Relaxed crystal structures

Zr2RuO6 (I4/mmm), relaxed in r2SCAN:
{"group": "I4/mmm", "cell": {"a": 3.405, "c": 15.555}, "sites": [["Zr", "4e", 0, 0, 0.3406], ["Ru", "2a", 0, 0, 0], ["O", "4e", 0, 0, 0.2067], ["O", "8g", 0, 0.5, 0.0769]]}

Zr2RuO6 (Pbcn), relaxed in r2SCAN:
{"group": "Pbcn", "cell": {"a": 14.392, "b": 5.662, "c": 5.224}, "sites": [["Ru", "4c", 0, 0.1546, 0.25], ["Zr", "8d", 0.1628, 0.3144, 0.7149], ["O", "8d", 0.0866, 0.3903, 0.3885], ["O", "8d", 0.0727, 0.1016, 0.9254], ["O", "8d", 0.259, 0.1002, 0.5403]]}

Zr2RuO6 (P21/c), relaxed in r2SCAN:
{"group": "P2_1/c", "cell": {"a": 7.819, "b": 5.034, "c": 5.326, "beta": 97.72}, "sites": [["Ru", "2a", 0, 0, 0], ["Zr", "4e", 0.346, 0.0256, 0.7321], ["O", "4e", 0.1032, 0.695, 0.22], ["O", "4e", 0.2257, 0.1725, 0.04], ["O", "4e", 0.466, 0.7529, 0.5188]]}

Zr2RuO6 (P21/c), relaxed in r2SCAN:
{"group": "P2_1/c", "cell": {"a": 30.582, "b": 5.04, "c": 5.357, "beta": 96.25}, "sites": [["Ru", "4e", 0.0404, 0.0046, 0.8597], ["Ru", "4e", 0.1179, -0.0095, 0.6135], ["Zr", "4e", 0.2064, 0.0311, 0.3344], ["Zr", "4e", 0.2838, 0.9636, 0.8671], ["Zr", "4e", 0.3766, 0.0392, 0.5934], ["Zr", "4e", 0.4536, 0.9603, 0.136], ["O", "4e", 0.0172, 0.313, 0.6486], ["O", "4e", 0.0622, 0.7026, 0.0725], ["O", "4e", 0.0971, 0.2992, 0.3996], ["O", "4e", 0.1452, 0.6936, 0.8342], ["O", "4e", 0.1754, 0.1652, 0.6502], ["O", "4e", 0.2373, 0.7586, 0.1129], ["O", "4e", 0.2536, 0.2522, 0.0784], ["O", "4e", 0.3207, 0.8022, 0.5841], ["O", "4e", 0.3395, 0.1982, 0.8748], ["O", "4e", 0.4074, 0.7525, 0.3776], ["O", "4e", 0.4228, 0.2474, 0.3516], ["O", "4e", 0.4909, 0.8007, 0.8558]]}

Zr2RuO6 (P42/mnm), relaxed in r2SCAN:
{"group": "P4_2/mnm", "cell": {"a": 4.777, "c": 9.609}, "sites": [["Ru", "2a", 0, 0, 0], ["Zr", "4e", 0, 0, 0.331], ["O", "4f", 0.2922, 0.2922, 0], ["O", "8j", 0.3075, 0.3075, 0.3379]]}

Zr2RuO6 (Pca21), relaxed in r2SCAN:
{"group": "Pca2_1", "cell": {"a": 5.302, "b": 29.722, "c": 5.224}, "sites": [["Ru", "4a", 0.1126, 0.0376, 0.4985], ["Ru", "4a", 0.9009, 0.122, 0.25], ["Zr", "4a", 0.0397, 0.2065, 0.7271], ["Zr", "4a", 0.958, 0.2836, 0.2349], ["Zr", "4a", 0.0406, 0.3779, 0.5692], ["Zr", "4a", 0.9629, 0.4547, 0.0777], ["O", "4a", 0.1114, 0.0049, -0.1646], ["O", "4a", 0.1596, 0.076, 0.198], ["O", "4a", 0.8461, 0.0849, 0.5496], ["O", "4a", 0.8955, 0.1519, 0.8984], ["O", "4a", 0.1154, 0.1715, 0.379], ["O", "4a", 0.7519, 0.2378, 0.9767], ["O", "4a", 0.2325, 0.2526, 0.9795], ["O", "4a", 0.6491, 0.318, 0.0864], ["O", "4a", 0.3505, 0.3436, 0.7179], ["O", "4a", 0.766, 0.408, 0.8223], ["O", "4a", 0.2446, 0.4243, 0.8298], ["O", "4a", 0.6285, 0.4869, 0.9504]]}

Zr2RuO6 (Pca21), relaxed in r2SCAN:
{"group": "Pca2_1", "cell": {"a": 5.323, "b": 29.342, "c": 5.158}, "sites": [["Ru", "4a", 0.101, 0.0381, 0.75], ["Ru", "4a", 0.9074, 0.1144, 0.2476], ["Zr", "4a", 0.0396, 0.2009, 0.7192], ["Zr", "4a", 0.9575, 0.2804, 0.2226], ["Zr", "4a", 0.0401, 0.376, 0.5615], ["Zr", "4a", 0.9634, 0.4541, 0.07], ["O", "4a", 0.1365, 0.0026, 0.421], ["O", "4a", 0.1392, 0.0746, 0.0785], ["O", "4a", 0.8654, 0.0802, 0.5812], ["O", "4a", 0.8599, 0.1494, 0.9254], ["O", "4a", 0.1368, 0.1646, 0.3769], ["O", "4a", 0.7492, 0.2344, 0.962], ["O", "4a", 0.2319, 0.2477, 0.9709], ["O", "4a", 0.643, 0.3148, 0.0835], ["O", "4a", 0.3558, 0.3416, 0.703], ["O", "4a", 0.766, 0.4066, 0.8152], ["O", "4a", 0.2443, 0.423, 0.8212], ["O", "4a", 0.6276, 0.4866, 0.9437]]}

Zr2RuO6 (P21/c), relaxed in r2SCAN:
{"group": "P2_1/c", "cell": {"a": 5.158, "b": 14.897, "c": 5.407, "beta": 96.58}, "sites": [["Ru", "4e", 0.2584, 0.0033, 0.1673], ["Zr", "4e", 0.3161, 0.3466, 0.2138], ["Zr", "4e", 0.2205, 0.6751, 0.2018], ["O", "4e", 0.1142, 0.0964, 0.3755], ["O", "4e", 0.0776, 0.4346, 0.3746], ["O", "4e", 0.0024, 0.764, 0.3802], ["O", "4e", 0.5071, 0.2517, 0.4728], ["O", "4e", 0.4395, 0.5787, 0.4353], ["O", "4e", 0.3793, 0.9171, 0.4208]]}

Zr2RuO6 (P21/c), relaxed in r2SCAN:
{"group": "P2_1/c", "cell": {"a": 5.265, "b": 5.004, "c": 16.016, "beta": 101.39}, "sites": [["Ru", "4e", 0.2495, 0.0119, 0.7458], ["Zr", "4e", 0.2729, 0.044, 0.0654], ["Zr", "4e", 0.2611, 0.0319, 0.3967], ["O", "4e", 0.1007, 0.3179, 0.133], ["O", "4e", 0.0381, 0.2824, 0.4618], ["O", "4e", 0.0274, 0.2491, 0.7958], ["O", "4e", 0.4871, 0.7034, 0.1892], ["O", "4e", 0.4706, 0.7593, 0.5096], ["O", "4e", 0.3869, 0.8233, 0.8523]]}

Zr2RuO6 (Pmn21), relaxed in r2SCAN:
{"group": "Pmn2_1", "cell": {"a": 3.213, "b": 56.808, "c": 4.747}, "sites": [["Ru", "2a", 0, 0.0185, -0.0038], ["Ru", "2a", 0, 0.9445, -0.0042], ["Ru", "2a", 0, 0.0926, -0.0045], ["Ru", "2a", 0, 0.8706, 0], ["Zr", "2a", 0, 0.1707, 0], ["Zr", "2a", 0, 0.7854, 0.002], ["Zr", "2a", 0, 0.2585, 0.0023], ["Zr", "2a", 0, 0.6976, 0.0025], ["Zr", "2a", 0, 0.3463, 0.0025], ["Zr", "2a", 0, 0.6098, 0.0026], ["Zr", "2a", 0, 0.4341, 0.0026], ["Zr", "2a", 0, 0.522, 0.0026], ["O", "2a", 0, 0.0403, 0.3128], ["O", "2a", 0, 0.9967, 0.6797], ["O", "2a", 0, 0.9662, 0.3131], ["O", "2a", 0, 0.9226, 0.6789], ["O", "2a", 0, 0.1147, 0.3099], ["O", "2a", 0, 0.0707, 0.6793], ["O", "2a", 0, 0.8924, 0.3096], ["O", "2a", 0, 0.8463, 0.6999], ["O", "2a", 0, 0.1979, 0.3025], ["O", "2a", 0, 0.1454, 0.6753], ["O", "2a", 0, 0.8125, 0.3064], ["O", "2a", 0, 0.7581, 0.7047], ["O", "2a", 0, 0.2858, 0.3008], ["O", "2a", 0, 0.2312, 0.7042], ["O", "2a", 0, 0.725, 0.301], ["O", "2a", 0, 0.6703, 0.7046], ["O", "2a", 0, 0.3737, 0.3006], ["O", "2a", 0, 0.3189, 0.7046], ["O", "2a", 0, 0.6372, 0.3005], ["O", "2a", 0, 0.5824, 0.7046], ["O", "2a", 0, 0.4615, 0.3005], ["O", "2a", 0, 0.4067, 0.7046], ["O", "2a", 0, 0.5493, 0.3005], ["O", "2a", 0, 0.4946, 0.7046]]}

Zr2RuO6 (P1), relaxed in r2SCAN:
{"group": "P1", "cell": {"a": 5.048, "b": 5.389, "c": 30.527, "alpha": 94.75, "beta": 93.49, "gamma": 90.21}, "sites": [["Zr", "1a", 0, 0, 0], ["Zr", "1a", 0.0033, 0.9784, 0.1659], ["Zr", "1a", 0.3012, 0.0079, 0.6608], ["Zr", "1a", 0.3409, 0.326, 0.5696], ["Zr", "1a", 0.3613, 0.252, 0.8303], ["Zr", "1a", 0.4045, 0.5433, 0.7377], ["Zr", "1a", 0.4278, 0.4995, 0], ["Zr", "1a", 0.4678, 0.7833, 0.9072], ["Zr", "1a", 0.5182, 0.0319, 0.0781], ["Zr", "1a", 0.5456, 0.4808, 0.1595], ["Zr", "1a", 0.79, 0.8627, 0.5712], ["Zr", "1a", 0.827, 0.0433, 0.738], ["Zr", "1a", 0.8708, 0.5067, 0.659], ["Zr", "1a", 0.8896, 0.2834, 0.9073], ["Zr", "1a", 0.9398, 0.7514, 0.8301], ["Zr", "1a", 0.9646, 0.5334, 0.0776], ["Ru", "1a", 0.0838, 0.0438, 0.3294], ["Ru", "1a", 0.1067, 0.3769, 0.4122], ["Ru", "1a", 0.196, 0.7169, 0.493], ["Ru", "1a", 0.5475, 0.7768, 0.2515], ["Ru", "1a", 0.5478, 0.2194, 0.2508], ["Ru", "1a", 0.5771, 0.543, 0.3369], ["Ru", "1a", 0.602, 0.8844, 0.4127], ["Ru", "1a", 0.7052, 0.3911, 0.489], ["O", "1a", 0.0094, 0.5024, 0.5325], ["O", "1a", 0.0559, 0.771, 0.6217], ["O", "1a", 0.0874, 0.264, 0.62], ["O", "1a", 0.0903, 0.0343, 0.7932], ["O", "1a", 0.1026, 0.755, 0.7064], ["O", "1a", 0.1056, 0.2546, 0.7061], ["O", "1a", 0.1087, 0.9861, 0.5373], ["O", "1a", 0.1482, 0.2844, 0.9632], ["O", "1a", 0.1663, 0.5021, 0.877], ["O", "1a", 0.1689, 0.0019, 0.877], ["O", "1a", 0.1825, 0.5339, 0.7932], ["O", "1a", 0.1973, 0.642, 0.1345], ["O", "1a", 0.2282, 0.2617, 0.0464], ["O", "1a", 0.2347, 0.7603, 0.0468], ["O", "1a", 0.2519, 0.7845, 0.9635], ["O", "1a", 0.2873, 0.9807, 0.2199], ["O", "1a", 0.3078, 0.0952, 0.3847], ["O", "1a", 0.3138, 0.1429, 0.1324], ["O", "1a", 0.3382, 0.777, 0.3067], ["O", "1a", 0.3432, 0.3987, 0.4648], ["O", "1a", 0.3487, 0.2645, 0.3061], ["O", "1a", 0.3562, 0.4829, 0.2214], ["O", "1a", 0.3778, 0.5855, 0.3888], ["O", "1a", 0.3913, 0.8989, 0.4597], ["O", "1a", 0.5097, 0.64, 0.5316], ["O", "1a", 0.5389, 0.0571, 0.6096], ["O", "1a", 0.5841, 0.2595, 0.776], ["O", "1a", 0.5964, 0.7966, 0.6931], ["O", "1a", 0.6002, 0.5543, 0.6091], ["O", "1a", 0.6023, 0.2964, 0.6932], ["O", "1a", 0.6227, 0.1568, 0.532], ["O", "1a", 0.6426, 0.4969, 0.945], ["O", "1a", 0.6585, 0.0332, 0.8619], ["O", "1a", 0.6654, 0.5334, 0.8619], ["O", "1a", 0.6757, 0.7595, 0.776], ["O", "1a", 0.714, 0.7625, 0.1162], ["O", "1a", 0.7157, 0.2681, 0.0321], ["O", "1a", 0.7363, 0.7674, 0.0322], ["O", "1a", 0.7433, 0.9969, 0.9451], ["O", "1a", 0.7497, 0.513, 0.2797], ["O", "1a", 0.7598, 0.2184, 0.1977], ["O", "1a", 0.7708, 0.7336, 0.1994], ["O", "1a", 0.7967, 0.2653, 0.1161], ["O", "1a", 0.8118, 0.0136, 0.2797], ["O", "1a", 0.8235, 0.8316, 0.3609], ["O", "1a", 0.8314, 0.1772, 0.4401], ["O", "1a", 0.8615, 0.6549, 0.4476], ["O", "1a", 0.875, 0.3295, 0.3572]]}

Zr2RuO6 (Pc), relaxed in r2SCAN:
{"group": "Pc", "cell": {"a": 30.221, "b": 4.97, "c": 5.327, "beta": 93.02}, "sites": [["Ru", "2a", 0.0366, 0.2452, 0.398], ["Ru", "2a", 0.7993, 0.2571, 0.9456], ["Ru", "2a", 0.8795, 0.2493, 0.2583], ["Ru", "2a", 0.9624, 0.2536, 0.6033], ["Zr", "2a", 0.114, 0.7732, 0.3406], ["Zr", "2a", 0.1985, 0.7657, 0.9338], ["Zr", "2a", 0.2832, 0.7682, 0.3915], ["Zr", "2a", 0.3682, 0.7673, 0.9825], ["Zr", "2a", 0.4532, 0.7671, 0.4434], ["Zr", "2a", 0.5381, 0.7677, 0.0328], ["Zr", "2a", 0.6234, 0.7635, 0.4944], ["Zr", "2a", 0.708, 0.7688, 0.0864], ["O", "2a", 0.0157, 0.4777, 0.6604], ["O", "2a", 0.0678, 0.9629, 0.6281], ["O", "2a", 0.0968, 0.4094, 0.4759], ["O", "2a", 0.1545, 0.9562, 0.6204], ["O", "2a", 0.1759, 0.422, 0.7653], ["O", "2a", 0.2399, 0.9603, 0.6815], ["O", "2a", 0.2592, 0.4297, 0.5484], ["O", "2a", 0.325, 0.9618, 0.6656], ["O", "2a", 0.3435, 0.4319, 0.8095], ["O", "2a", 0.4101, 0.9623, 0.7348], ["O", "2a", 0.4282, 0.4331, 0.6023], ["O", "2a", 0.4952, 0.9624, 0.7157], ["O", "2a", 0.513, 0.434, 0.8586], ["O", "2a", 0.5806, 0.9647, 0.7886], ["O", "2a", 0.5973, 0.4358, 0.6542], ["O", "2a", 0.6658, 0.9628, 0.7643], ["O", "2a", 0.6813, 0.4496, 0.8929], ["O", "2a", 0.7453, 0.9393, 0.4147], ["O", "2a", 0.7723, 0.4568, 0.6519], ["O", "2a", 0.8231, 0.9598, 0.7371], ["O", "2a", 0.8556, 0.541, 0.4565], ["O", "2a", 0.9046, 0.9442, 0.0599], ["O", "2a", 0.9353, 0.5386, 0.8114], ["O", "2a", 0.9854, -0.005, 0.3612]]}
